Relaxed structures from a DFT study of an O vacancy in a stack of amorphous ZrO2 between TiN(001) electrodes

They can include metastable forms and reference structures, such as a clean host or a free molecule. Learned potentials proposed many of the starting structures, and made any amorphous part.

A periodic cell (N65O104Ti65Zr52, net moment 0.9 μB), relaxed in r2SCAN:
286
Lattice="10.79 0 0 0 10.79 0 -0.0182 1.309 27.4217" pbc="T T T"
N 3.295 1.687 0.026
Ti 9.577 2.943 0.03
Ti 2.822 3.76 0.042
Ti 6.989 4.628 0.028
Ti 4.514 6.245 0.049
N 5.776 0.027 0.09
Ti 7.803 0.389 0.08
Ti 1.3 1.273 0.077
Ti 5.291 2.067 0.065
N 0.801 3.34 0.053
Ti 0.416 5.396 0.065
N 2.447 5.825 0.09
N 6.602 6.648 0.065
Ti 8.657 7.051 0.064
Ti 2.058 7.926 0.106
Ti 6.154 8.71 0.108
Ti 10.402 9.564 0.083
N 1.633 9.991 0.128
Ti 3.707 10.436 0.05
N 7.853 0.432 2.137
Ti 9.936 0.854 2.074
N 5.356 2.1 2.136
Ti 7.429 2.499 2.077
N 9.508 2.921 2.105
N 2.867 3.754 2.127
Ti 4.942 4.18 2.104
N 7.016 4.578 2.094
Ti 9.081 4.982 2.078
N 0.375 5.412 2.133
N 4.525 6.244 2.138
N 8.681 7.067 2.121
Ti 10.771 7.493 2.136
Ti 4.107 8.324 2.14
Ti 8.259 9.152 2.101
N 10.342 9.565 2.148
N 1.216 1.27 2.157
Ti 3.29 1.679 2.156
Ti 0.792 3.34 2.161
Ti 2.457 5.824 2.174
Ti 6.6 6.642 2.159
N 2.04 7.907 2.169
N 6.188 8.733 2.158
Ti 1.623 9.988 2.194
N 3.702 10.402 2.161
Ti 5.778 10.824 2.17
Ti 7.866 0.434 4.247
N 7.436 2.506 4.215
Ti 9.503 2.919 4.24
N 4.944 4.169 4.237
Ti 7.02 4.577 4.214
N 9.091 4.996 4.233
Ti 0.362 5.406 4.237
N 6.604 6.657 4.242
Ti 8.686 7.069 4.229
N 8.269 9.147 4.245
N 9.924 0.849 4.256
Ti 1.196 1.27 4.268
N 3.285 1.682 4.272
Ti 5.364 2.1 4.255
N 0.787 3.341 4.268
Ti 2.873 3.753 4.263
N 2.451 5.832 4.259
Ti 4.528 6.246 4.255
N 10.752 7.489 4.251
Ti 2.044 7.905 4.256
N 4.115 8.322 4.268
Ti 6.191 8.738 4.25
Ti 10.331 9.569 4.262
N 1.625 9.979 4.281
Ti 3.703 10.396 4.291
N 5.779 10.808 4.268
Ti 7.437 2.503 6.339
N 7.017 4.58 6.33
Ti 2.439 5.847 6.346
Ti 6.613 6.667 6.323
N 7.856 0.427 6.378
Ti 9.929 0.844 6.435
N 1.203 1.266 6.364
Ti 3.274 1.669 6.407
N 5.363 2.093 6.369
N 9.505 2.925 6.367
Ti 0.788 3.357 6.379
N 2.864 3.767 6.357
Ti 4.945 4.174 6.378
Ti 9.081 5.003 6.378
N 0.369 5.416 6.369
N 4.529 6.253 6.364
N 8.681 7.073 6.356
Ti 10.751 7.498 6.352
N 2.042 7.91 6.408
Ti 4.128 8.322 6.389
N 6.194 8.736 6.384
Ti 8.263 9.129 6.37
N 10.34 9.562 6.389
Ti 1.624 9.974 6.381
N 3.705 10.387 6.382
Ti 5.789 10.811 6.373
Ti 1.128 1.268 8.415
Ti 5.448 2.071 8.424
N 7.431 2.491 8.436
Ti 2.86 3.85 8.393
Ti 7.014 4.59 8.419
Ti 0.351 5.477 8.441
Ti 4.531 6.328 8.449
N 6.609 6.668 8.394
Ti 8.648 7.081 8.444
Ti 3.718 10.292 8.425
Ti 7.859 0.406 8.456
N 3.273 1.651 8.458
Ti 9.442 2.928 8.461
N 0.803 3.384 8.512
N 4.935 4.184 8.517
N 9.074 5.009 8.54
N 2.445 5.845 8.465
N 10.762 7.482 8.488
N 4.141 8.32 8.546
Ti 6.229 8.727 8.481
N 8.268 9.119 8.494
Ti 10.36 9.492 8.463
N 1.62 9.988 8.504
N 5.8 10.815 8.54
N 9.905 0.831 8.629
Ti 2.043 7.881 8.554
O 2.979 3.59 10.447
O 6.94 4.513 10.407
O 9.585 2.976 10.49
O 4.597 6.336 10.53
O 8.618 6.969 10.487
Zr 3.138 1.489 10.576
O 1.089 1.581 10.584
O 5.196 2.093 10.587
O 2.251 7.991 10.59
O 6.243 8.823 10.613
O 10.139 9.472 10.62
O 3.969 10.373 10.64
O 7.922 10.954 10.7
Zr 4.953 4.379 10.786
Zr 9.971 0.837 10.943
Zr 0.891 3.827 10.922
Zr 8.833 5.004 10.945
Zr 5.963 11.05 11.292
Zr 4.248 8.244 11.351
Zr 8.209 8.689 11.425
Zr 0.817 8.605 11.875
O 1.88 4.974 12.267
O 10.301 4.326 12.521
O 0.615 10.52 12.56
O 3.151 1.544 12.655
O 10.086 7.659 12.691
O 9.541 1.597 12.778
O 5.227 4.252 12.823
O 7.848 4.813 12.818
O 5.468 9.772 12.816
O 4.724 7.162 13.042
O 7.479 7.478 13.026
O 2.706 8.852 12.987
O 6.179 1.374 13.092
O 8.42 9.875 13.25
Zr 8.832 3.281 13.728
Zr 4.581 2.539 13.849
Zr 6.31 5.943 13.751
Zr 2.349 10.815 13.797
Zr 1.111 4.759 14.031
Zr 9.779 11.075 14.383
O 2.958 3.698 14.472
Zr 8.992 7.802 14.481
Zr 6.484 10.446 14.483
O 1.775 6.583 14.646
Zr 3.551 7.673 14.707
O 0.985 0.953 14.872
O 10.491 3.316 14.914
O 4.074 11.467 14.864
O 8.062 1.386 14.955
O 10.495 9.24 14.97
O 4.823 5.98 15.199
O 7.808 3.936 15.327
O 10.046 6.086 15.334
O 7.441 6.599 15.489
O 5.116 8.917 15.506
O 2.453 9.501 15.524
O 7.767 9.149 15.583
O 5.245 3.099 15.699
Zr 3.746 4.583 16.181
O 1.591 4.46 16.361
O 6.104 11.251 16.464
O 10.059 11.415 16.541
Zr 7.109 2.368 16.619
Zr 0.31 2.435 16.687
O 3.078 6.955 16.734
Zr 0.633 9.906 16.737
Zr 3.981 10.496 16.688
Zr 8.654 5.213 16.772
Zr 0.991 6.422 16.761
Zr 6.626 8.141 17.014
O 10.571 8.02 17.236
O 1.878 1.078 17.398
O 9.203 3.034 17.451
O 6.917 4.305 17.666
O 3.826 3.906 18.047
O 10.366 5.4 17.974
O 8.022 6.791 18.01
O 5.067 9.243 18.041
O 5.338 6.723 18.1
O 2.378 9.354 18.064
O 4.294 0.954 18.239
O 7.646 9.296 18.417
O 7.472 1.558 18.562
O 0.781 3.05 18.638
Zr 3.602 7.669 18.705
O 10.633 9.895 18.733
Zr 2.86 2.373 18.811
O 1.822 6.489 18.773
Zr 9.311 8.258 18.956
Zr 6.1 10.902 19.036
Zr 6.331 5.377 19.26
Zr 9.131 2.487 19.604
Zr 0.7 5.128 19.751
Zr 1.557 10.167 19.771
O 7.849 4.044 20.174
O 5.195 1.611 20.393
O 9.94 6.561 20.376
O 2.416 1.105 20.492
O 10.569 1.074 20.539
O 2.309 3.708 20.467
O 3.929 6.737 20.518
O 3.508 9.432 20.456
O 5.243 4.306 20.589
O 7.209 6.585 20.699
O 6.125 9.962 20.798
O 9.1 9.072 20.897
O 10.269 3.825 20.958
O 1.193 8.714 21.014
O 8.037 1.621 21.209
Zr 3.527 4.928 21.603
O 1.571 6.052 21.558
Zr 6.271 2.802 21.731
Zr 8.661 5.287 21.665
Zr 1.145 2.357 21.818
Zr 4.186 11.218 21.768
Zr 6.943 8.402 21.886
Zr 3.133 8.044 22.04
Zr 9.313 10.929 21.973
Zr 10.519 7.748 22.113
O 5.286 7.908 22.616
O 5.503 1.423 22.929
O 2.767 1.592 22.863
O 8.379 7.111 22.896
O 7.566 4.03 22.965
O 10.419 1.687 23.092
O 1.861 3.897 23.064
O 4.591 3.968 23.065
O 10.26 5.684 23.147
O 10.438 9.624 23.111
O 3.574 9.752 23.13
O 7.771 10.063 23.09
O 3.45 6.258 23.247
O 1.423 7.799 23.426
Zr 1.473 5.741 23.895
Zr 3.315 2.759 24.527
Zr 9.057 6.388 24.822
Zr 4.768 5.737 24.874
Zr 0.24 8.887 24.959
Zr 10.249 2.139 25.13
Zr 7.274 3.612 25.099
Zr 4.066 9.717 25.125
Zr 7.986 10.339 25.112
O 8.013 1.68 25.195
O 6.949 5.747 25.191
O 9.357 4.149 25.279
O 2.888 4.915 25.329
O 1.368 2.57 25.389
O 5.238 3.529 25.405
O 0.293 6.697 25.429
O 4.459 7.612 25.429
O 8.849 8.418 25.363
O 10.19 10.849 25.426
O 3.736 11.752 25.423
O 2.093 9.331 25.532
O 6.086 10.003 25.45
N 7.396 3.786 27.313
N 4.903 5.508 27.314
N 9.056 6.295 27.295
N 9.943 2.157 27.351
N 10.768 8.804 27.382
N 4.089 9.648 27.414
N 8.224 10.438 27.388

A periodic cell (N65O103Ti65Zr52, net moment 0.9 μB), relaxed in HSE06:
285
Lattice="10.79 0 0 0 10.79 0 -0.0182 1.309 27.4217" pbc="T T T"
N 4.096 8.376 0.009
N 8.231 9.15 0.001
N 5.765 0.057 0.106
Ti 7.795 0.447 0.115
Ti 1.309 1.279 0.123
N 3.286 1.718 0.054
Ti 5.261 2.038 0.079
Ti 9.584 3.019 0.06
N 0.803 3.357 0.092
Ti 2.76 3.801 0.065
Ti 7.038 4.634 0.056
Ti 0.382 5.429 0.092
N 2.45 5.837 0.138
Ti 4.521 6.321 0.113
N 6.6 6.671 0.103
Ti 8.65 7.017 0.093
Ti 2.065 7.953 0.128
Ti 6.115 8.776 0.14
Ti 10.424 9.547 0.108
Ti 3.7 10.442 0.085
N 1.614 10.007 0.153
Ti 9.919 0.84 2.076
N 5.352 2.117 2.133
Ti 7.41 2.494 2.088
N 9.499 2.932 2.12
N 2.857 3.772 2.136
Ti 4.935 4.228 2.082
N 7.01 4.596 2.118
Ti 9.055 5 2.058
N 8.673 7.09 2.135
Ti 4.093 8.312 2.125
Ti 8.258 9.188 2.114
N 7.841 0.451 2.163
N 1.205 1.289 2.171
Ti 3.284 1.731 2.179
Ti 0.797 3.329 2.205
N 0.365 5.427 2.151
Ti 2.465 5.82 2.209
N 4.518 6.274 2.173
Ti 6.585 6.675 2.195
Ti 10.763 7.543 2.16
N 2.026 7.923 2.19
N 6.178 8.759 2.178
N 10.335 9.584 2.161
Ti 1.588 10.031 2.232
N 3.689 10.423 2.173
Ti 5.788 10.834 2.198
Ti 7.864 0.479 4.232
Ti 1.167 1.289 4.248
N 7.416 2.519 4.211
N 4.929 4.187 4.234
Ti 7.021 4.566 4.234
N 9.073 5.016 4.241
Ti 0.328 5.422 4.246
N 6.591 6.673 4.246
Ti 8.661 7.053 4.235
N 9.913 0.86 4.266
N 3.268 1.701 4.281
Ti 5.363 2.091 4.265
Ti 9.474 2.954 4.254
N 0.777 3.362 4.279
Ti 2.864 3.796 4.294
N 2.436 5.848 4.258
Ti 4.523 6.299 4.26
N 10.734 7.502 4.265
Ti 2.06 7.911 4.269
N 4.104 8.335 4.273
Ti 6.151 8.783 4.267
N 8.258 9.163 4.25
Ti 10.325 9.572 4.269
N 1.606 9.99 4.289
Ti 3.68 10.372 4.307
N 5.769 10.826 4.27
Ti 7.408 2.537 6.317
N 7.001 4.587 6.32
Ti 2.413 5.838 6.324
Ti 6.617 6.665 6.298
N 8.661 7.083 6.345
Ti 10.702 7.528 6.344
Ti 5.759 10.842 6.345
N 7.837 0.442 6.374
N 1.183 1.274 6.356
Ti 3.24 1.689 6.401
N 5.342 2.105 6.363
N 9.487 2.939 6.36
Ti 0.79 3.347 6.364
N 2.84 3.778 6.359
Ti 4.911 4.168 6.382
Ti 9.067 5.053 6.395
N 0.352 5.425 6.359
N 4.513 6.264 6.364
N 2.024 7.923 6.404
Ti 4.133 8.348 6.421
N 6.171 8.753 6.369
Ti 8.233 9.109 6.371
N 10.322 9.572 6.384
Ti 1.607 10.005 6.354
N 3.683 10.402 6.369
Ti 9.934 0.834 6.471
Ti 7.83 0.444 8.426
Ti 1.075 1.267 8.415
N 3.252 1.657 8.444
Ti 5.457 2.057 8.394
N 7.398 2.493 8.437
Ti 9.389 2.933 8.421
Ti 2.853 3.894 8.365
Ti 6.992 4.569 8.387
Ti 0.322 5.5 8.413
Ti 4.508 6.371 8.431
N 6.592 6.685 8.377
Ti 8.606 7.064 8.415
Ti 6.185 8.753 8.43
Ti 10.354 9.495 8.441
Ti 3.684 10.271 8.394
N 0.791 3.388 8.505
N 4.912 4.194 8.511
N 9.049 5.016 8.536
N 2.429 5.849 8.458
N 10.741 7.487 8.465
Ti 2.053 7.88 8.51
N 8.246 9.12 8.518
N 1.588 10.003 8.489
N 5.774 10.817 8.499
N 9.861 0.828 8.627
N 4.125 8.328 8.572
O 2.951 3.565 10.426
O 6.918 4.527 10.399
Zr 3.096 1.477 10.539
O 9.556 2.976 10.46
O 4.593 6.327 10.53
O 8.656 6.958 10.464
O 1.048 1.554 10.593
O 5.157 2.081 10.563
O 2.258 8.006 10.59
O 6.188 8.854 10.589
O 10.121 9.482 10.608
O 3.948 10.381 10.642
Zr 4.931 4.361 10.72
O 7.85 10.979 10.705
Zr 0.86 3.804 10.824
Zr 9.897 0.865 10.87
Zr 8.813 4.988 10.905
Zr 4.223 8.231 11.322
Zr 8.149 8.706 11.256
Zr 5.896 11.068 11.315
Zr 0.794 8.589 11.831
O 1.849 5.047 12.125
O 10.324 4.251 12.503
O 0.599 10.451 12.628
O 3.102 1.486 12.67
O 9.523 1.587 12.782
O 5.123 4.242 12.818
O 7.838 4.715 12.816
O 10.284 7.489 12.761
O 5.441 9.736 12.817
O 7.501 7.399 12.878
O 4.707 7.153 13.039
O 2.678 8.822 13.033
O 6.016 1.361 13.13
O 8.608 9.712 13.072
Zr 6.294 5.937 13.641
Zr 8.901 3.285 13.752
Zr 2.267 10.784 13.812
Zr 4.359 2.649 13.904
Zr 1.193 4.761 13.871
Zr 8.963 7.805 14.335
Zr 9.675 10.957 14.303
O 2.697 3.605 14.532
Zr 6.196 10.556 14.504
Zr 3.546 7.644 14.72
O 1.84 6.433 14.805
O 0.819 0.905 14.879
O 8.068 1.411 14.918
O 4.06 11.429 14.907
O 10.552 3.499 15.048
O 10.387 9.19 15.076
O 4.856 5.959 15.17
O 7.865 3.968 15.37
O 10.042 6.217 15.393
O 7.441 6.625 15.413
O 7.63 9.201 15.388
O 5.037 8.932 15.516
O 2.371 9.513 15.547
O 5.356 3.059 15.669
Zr 0.155 2.234 16.629
Zr 7.192 2.307 16.627
O 6.082 11.25 16.557
O 9.924 11.353 16.597
Zr 4.787 4.728 16.723
Zr 8.853 5.214 16.667
Zr 1.096 6.541 16.817
O 3.138 7.168 16.773
Zr 0.6 9.9 16.765
Zr 3.898 10.462 16.756
Zr 6.683 8.15 16.866
O 1.818 0.986 17.284
O 9.107 3.092 17.436
O 10.695 7.98 17.354
O 6.544 4.2 17.648
O 3.246 3.937 17.657
O 10.716 5.205 17.774
O 5.332 6.502 18.011
O 8.107 6.646 17.976
O 5.093 9.186 18.032
O 2.386 9.394 18.137
O 4.207 0.995 18.233
O 7.737 9.191 18.231
O 7.537 1.511 18.567
O 0.595 2.735 18.607
Zr 2.687 2.328 18.695
Zr 3.656 7.713 18.741
O 1.902 6.53 18.787
O 10.622 9.881 18.757
Zr 9.317 8.262 19.022
Zr 6.103 10.917 19.014
Zr 6.539 5.455 19.375
Zr 9.219 2.484 19.604
Zr 0.801 5.203 19.835
Zr 1.52 10.148 19.858
O 8.061 4.176 20.011
O 5.279 1.481 20.412
O 2.326 3.712 20.352
O 10.028 6.521 20.358
O 2.419 1.129 20.463
O 5.357 4.312 20.522
O 4.024 6.738 20.498
O 3.572 9.481 20.519
O 10.645 0.991 20.614
O 6.412 9.827 20.607
O 7.34 6.675 20.711
O 9.157 9.053 20.927
O 10.378 3.795 20.958
O 1.278 8.66 21.03
O 8.141 1.694 21.204
O 1.692 5.995 21.523
Zr 3.605 4.866 21.577
Zr 8.768 5.268 21.722
Zr 1.149 2.357 21.836
Zr 6.236 2.697 21.783
Zr 4.088 11.212 21.817
Zr 7.046 8.461 21.942
Zr 9.365 10.973 22.049
Zr 3.266 8.012 22.087
Zr 10.557 7.766 22.182
O 5.333 8.003 22.561
O 4.548 3.614 22.831
O 5.547 1.247 22.908
O 2.703 1.529 22.899
O 7.564 4.018 22.91
O 8.422 7.049 22.906
O 1.922 3.894 23.043
O 10.428 1.728 23.118
O 10.346 5.651 23.146
O 10.556 9.668 23.086
O 7.854 10.069 23.14
O 3.605 6.143 23.238
O 3.582 9.749 23.167
O 1.545 7.752 23.416
Zr 1.559 5.749 23.905
Zr 3.301 2.768 24.537
Zr 9.173 6.462 24.803
Zr 0.228 8.875 24.941
Zr 7.304 3.676 25.126
Zr 4.81 5.817 25.145
O 8.006 1.718 25.22
Zr 10.248 2.154 25.191
O 6.952 5.77 25.218
Zr 4.041 9.759 25.175
Zr 7.984 10.377 25.205
O 5.241 3.556 25.348
O 9.363 4.151 25.302
O 1.362 2.599 25.41
O 2.886 4.928 25.362
O 8.859 8.459 25.404
O 0.381 6.695 25.468
O 4.449 7.7 25.452
O 6.082 10.04 25.486
O 10.177 10.871 25.451
O 3.714 11.799 25.456
O 2.093 9.325 25.566
N 7.381 3.824 27.33
N 4.888 5.54 27.333
N 9.07 6.324 27.291
N 9.941 2.171 27.372
N 10.762 8.826 27.415

A periodic cell (N65O103Ti65Zr52, net moment 1.1 μB), relaxed in HSE06:
285
Lattice="10.79 0 0 0 10.79 0 -0.0182 1.309 27.4217" pbc="T T T"
N 4.098 8.382 0.005
N 5.767 0.062 0.103
Ti 7.795 0.451 0.112
Ti 1.308 1.286 0.117
N 3.284 1.724 0.051
Ti 5.26 2.044 0.081
Ti 9.584 3.021 0.058
N 0.8 3.367 0.081
Ti 2.757 3.811 0.062
Ti 7.032 4.636 0.053
Ti 0.384 5.439 0.093
N 2.447 5.847 0.129
Ti 4.524 6.329 0.109
N 6.601 6.676 0.097
Ti 8.652 7.02 0.093
Ti 2.067 7.96 0.14
Ti 6.119 8.784 0.139
Ti 10.423 9.554 0.111
Ti 3.702 10.447 0.081
N 1.616 10.015 0.154
Ti 9.053 5.01 2.035
Ti 9.924 0.84 2.069
N 5.353 2.125 2.132
Ti 7.413 2.503 2.082
N 9.501 2.939 2.116
N 2.858 3.78 2.13
Ti 4.938 4.235 2.086
N 7.011 4.604 2.117
N 0.366 5.435 2.146
N 8.675 7.099 2.132
Ti 10.763 7.559 2.145
Ti 4.098 8.323 2.119
Ti 8.261 9.195 2.106
N 7.843 0.458 2.16
N 1.207 1.297 2.167
Ti 3.287 1.738 2.175
Ti 0.797 3.335 2.202
Ti 2.467 5.829 2.208
N 4.521 6.282 2.17
Ti 6.588 6.679 2.192
N 2.029 7.932 2.19
N 6.181 8.766 2.176
N 10.337 9.592 2.165
Ti 1.591 10.042 2.232
N 3.692 10.432 2.173
Ti 5.788 10.844 2.198
Ti 7.868 0.491 4.228
Ti 1.172 1.301 4.246
N 7.421 2.529 4.21
Ti 9.481 2.966 4.249
N 4.935 4.197 4.23
Ti 7.027 4.577 4.238
N 9.077 5.025 4.234
Ti 0.332 5.432 4.243
N 6.596 6.684 4.244
Ti 8.671 7.06 4.226
N 8.264 9.171 4.246
N 9.918 0.871 4.261
N 3.272 1.711 4.277
Ti 5.365 2.097 4.26
N 0.781 3.373 4.274
Ti 2.865 3.81 4.286
N 2.44 5.858 4.255
Ti 4.526 6.313 4.257
N 10.739 7.511 4.261
Ti 2.06 7.916 4.265
N 4.108 8.345 4.272
Ti 6.16 8.793 4.266
Ti 10.325 9.582 4.268
N 1.611 10 4.288
Ti 3.69 10.378 4.307
N 5.774 10.834 4.268
Ti 7.417 2.554 6.315
N 7.008 4.599 6.322
Ti 2.419 5.856 6.319
Ti 6.622 6.673 6.297
N 8.667 7.095 6.346
Ti 10.71 7.541 6.35
Ti 5.769 10.854 6.343
N 7.845 0.453 6.371
N 1.19 1.287 6.354
Ti 3.248 1.694 6.399
N 5.351 2.115 6.362
N 9.495 2.952 6.358
Ti 0.793 3.361 6.352
N 2.848 3.79 6.359
Ti 4.926 4.177 6.37
Ti 9.072 5.064 6.397
N 0.358 5.437 6.359
N 4.52 6.275 6.364
N 2.03 7.934 6.405
Ti 4.138 8.362 6.422
N 6.179 8.764 6.372
Ti 8.243 9.119 6.363
N 10.329 9.584 6.38
Ti 1.614 10.012 6.352
N 3.692 10.413 6.368
Ti 9.942 0.846 6.467
Ti 7.842 0.457 8.428
Ti 1.089 1.288 8.411
N 3.264 1.667 8.437
Ti 5.466 2.068 8.396
N 7.41 2.508 8.433
Ti 9.408 2.956 8.423
Ti 2.853 3.907 8.364
Ti 7.004 4.583 8.39
Ti 0.332 5.508 8.419
Ti 4.518 6.38 8.434
N 6.6 6.698 8.373
Ti 8.614 7.076 8.425
Ti 6.207 8.765 8.44
Ti 10.355 9.512 8.438
Ti 3.694 10.282 8.394
N 0.801 3.401 8.495
N 4.92 4.201 8.504
N 9.06 5.032 8.542
N 2.436 5.86 8.453
N 10.745 7.5 8.468
Ti 2.056 7.89 8.521
N 8.261 9.139 8.488
N 1.597 10.018 8.484
N 5.788 10.827 8.495
N 9.874 0.85 8.615
N 4.136 8.336 8.577
O 2.965 3.579 10.402
O 6.926 4.542 10.4
Zr 3.115 1.488 10.539
O 9.569 3.007 10.468
O 4.591 6.324 10.508
O 8.614 6.969 10.467
O 1.067 1.579 10.593
O 5.174 2.087 10.553
O 2.239 8.017 10.575
O 6.232 8.852 10.598
O 10.126 9.518 10.624
O 3.962 10.389 10.625
Zr 4.939 4.363 10.742
O 7.875 10.992 10.688
Zr 9.905 0.902 10.85
Zr 0.893 3.835 10.895
Zr 8.821 5.003 10.931
Zr 4.236 8.246 11.302
Zr 5.924 11.067 11.314
Zr 8.197 8.701 11.354
Zr 0.8 8.621 11.848
O 1.933 4.92 12.241
O 10.347 4.294 12.531
O 3.147 1.499 12.655
O 10.097 7.656 12.66
O 0.605 10.47 12.655
O 9.572 1.589 12.769
O 5.161 4.213 12.803
O 7.856 4.725 12.834
O 5.433 9.734 12.804
O 4.712 7.144 12.989
O 7.487 7.424 12.952
O 2.699 8.834 12.983
O 6.084 1.319 13.124
O 8.38 9.842 13.202
Zr 6.285 5.928 13.629
Zr 8.954 3.277 13.741
Zr 2.347 10.774 13.815
Zr 4.439 2.581 13.924
Zr 1.268 4.655 14.03
Zr 9.789 10.971 14.307
Zr 8.975 7.739 14.419
Zr 6.461 10.415 14.421
O 2.849 3.584 14.656
O 1.785 6.521 14.668
Zr 3.55 7.604 14.671
O 8.113 1.315 14.904
O 3.991 11.496 14.944
O 0.948 0.837 14.957
O 10.628 3.309 14.996
O 10.448 9.156 14.98
O 4.826 5.909 15.1
O 7.991 3.842 15.409
O 9.975 6.131 15.369
O 7.389 6.516 15.455
O 5.112 8.881 15.473
O 7.745 9.067 15.512
O 2.448 9.456 15.522
O 5.507 3.004 15.664
O 6.137 11.161 16.437
O 9.966 11.287 16.547
Zr 7.269 2.189 16.592
Zr 0.229 2.221 16.693
Zr 4.918 4.679 16.669
Zr 8.753 5.204 16.747
Zr 1.081 6.453 16.707
O 3.141 7.044 16.691
Zr 0.621 9.833 16.735
Zr 4.006 10.379 16.666
Zr 6.694 8.11 16.948
O 10.591 7.965 17.269
O 1.736 0.897 17.515
O 9.19 2.941 17.531
O 6.725 4.273 17.618
O 3.634 3.858 17.851
O 10.454 5.348 17.905
O 5.328 6.451 17.974
O 8.017 6.705 18.027
O 5.121 9.102 18.041
O 2.45 9.253 18.079
O 4.232 11.645 18.212
O 7.726 9.227 18.314
O 0.927 3.116 18.427
O 7.43 1.479 18.592
Zr 3.623 7.566 18.625
O 1.915 6.364 18.699
Zr 2.808 2.327 18.763
O 10.687 9.831 18.76
Zr 9.339 8.242 18.969
Zr 6.054 10.836 19.063
Zr 6.477 5.445 19.411
Zr 9.024 2.43 19.688
Zr 0.728 5.095 19.706
Zr 1.645 10.121 19.725
O 7.947 4.148 20.107
O 5.156 1.505 20.433
O 2.311 3.681 20.426
O 10 6.528 20.374
O 2.315 1.117 20.491
O 10.468 1.129 20.53
O 5.291 4.307 20.541
O 4.009 6.741 20.472
O 3.59 9.554 20.558
O 6.397 9.847 20.689
O 7.291 6.628 20.777
O 10.317 3.8 20.938
O 9.176 9.044 20.922
O 1.302 8.655 20.961
O 7.995 1.644 21.265
O 1.645 6.019 21.527
Zr 3.539 4.899 21.567
Zr 8.733 5.274 21.742
Zr 1.085 2.381 21.826
Zr 6.152 2.719 21.808
Zr 4.016 11.237 21.856
Zr 7.037 8.438 21.968
Zr 9.337 10.925 22.016
Zr 10.62 7.746 22.084
Zr 3.256 8.029 22.06
O 5.32 7.984 22.571
O 2.634 1.544 22.921
O 4.485 3.662 22.862
O 7.529 4.027 22.941
O 8.448 7.082 22.933
O 5.47 1.286 22.955
O 10.392 1.689 23.107
O 1.846 3.896 23.065
O 10.536 9.627 23.07
O 7.848 10.07 23.146
O 10.324 5.681 23.159
O 3.566 6.174 23.239
O 3.561 9.736 23.19
O 1.507 7.779 23.409
Zr 1.54 5.752 23.887
Zr 3.277 2.772 24.531
Zr 9.112 6.413 24.865
Zr 0.264 8.911 24.949
Zr 7.28 3.651 25.126
Zr 4.791 5.816 25.127
O 8.008 1.711 25.223
Zr 10.241 2.15 25.183
O 6.969 5.773 25.214
Zr 4.059 9.768 25.18
Zr 7.991 10.372 25.205
O 9.348 4.166 25.289
O 1.347 2.598 25.416
O 5.234 3.565 25.353
O 2.877 4.936 25.355
O 0.334 6.732 25.431
O 8.879 8.445 25.373
O 10.192 10.862 25.434
O 4.45 7.699 25.452
O 6.088 10.041 25.477
O 3.708 11.801 25.456
O 2.083 9.352 25.561
N 7.379 3.828 27.327
N 4.886 5.547 27.326
N 9.066 6.326 27.271
N 9.94 2.178 27.362
N 10.766 8.83 27.399
N 8.22 10.461 27.417
